Relaxed crystal structures

Al2S3 (Imm2), relaxed in r2SCAN:
{"group": "Imm2", "cell": {"a": 3.67, "b": 11.146, "c": 5.364}, "sites": [["Al", "4d", 0, 0.3408, 0], ["S", "2b", 0, 0.5, 0.765], ["S", "4d", 0, 0.1712, 0.7558]]}

Al2S3 (Cc), relaxed in r2SCAN:
{"group": "Cc", "cell": {"a": 6.415, "b": 11.266, "c": 6.361, "beta": 108.68}, "sites": [["Al", "4a", 0.0316, 0.4158, 0.003], ["Al", "4a", 0, 0.753, 0], ["S", "4a", 0.88, 0.2541, 0.1196], ["S", "4a", 0.8885, 0.5799, 0.1231], ["S", "4a", 0.8893, 0.9096, 0.1352]]}

AlS (Imm2), relaxed in r2SCAN:
{"group": "Imm2", "cell": {"a": 3.609, "b": 8.694, "c": 5.97}, "sites": [["Al", "4d", 0, 0.1493, 0], ["S", "4d", 0, 0.2081, 0.6154]]}

Al2S3 (I41/amd), relaxed in r2SCAN:
{"group": "I4_1/amd", "origin": 2, "cell": {"a": 7.049, "c": 29.966}, "sites": [["Al", "8c", 0, 0, 0], ["Al", "8e", 0, 0.25, 0.2047], ["Al", "16h", 0, 0.0204, 0.6683], ["S", "16h", 0, 0.0072, 0.7496], ["S", "16h", 0, 0.013, 0.078], ["S", "16h", 0, 0.0192, 0.4131]]}

Al2S3 (P61), relaxed in r2SCAN:
{"group": "P6_1", "cell": {"a": 6.495, "c": 17.987}, "sites": [["Al", "6a", 0.36, 0.0154, 0.0045], ["Al", "6a", -0.0075, 0.3247, 0], ["S", "6a", 0.3416, 0.0202, 0.1318], ["S", "6a", 0.0008, 0.3322, 0.128], ["S", "6a", 0.6562, 0.6704, 0.1262]]}

Al2S3 (Cc), relaxed in r2SCAN:
{"group": "Cc", "cell": {"a": 11.288, "b": 6.474, "c": 7.038, "beta": 121.57}, "sites": [["Al", "4a", 0.875, 0.0671, 0.625], ["Al", "4a", 0.2171, 0.0966, 0.6387], ["S", "4a", 0.0113, 0.077, 0.0083], ["S", "4a", 0.3404, 0.0897, 0.0211], ["S", "4a", 0.6778, 0.0915, 0.0032]]}

Al2S3 (Pnma), relaxed in r2SCAN:
{"group": "Pnma", "cell": {"a": 9.784, "b": 3.563, "c": 11.866}, "sites": [["Al", "4c", 0.1024, 0.25, 0.1102], ["Al", "4c", 0.2659, 0.25, 0.7951], ["S", "4c", 0.075, 0.25, 0.9032], ["S", "4c", 0.0965, 0.25, 0.3175], ["S", "4c", 0.2362, 0.25, 0.6076]]}
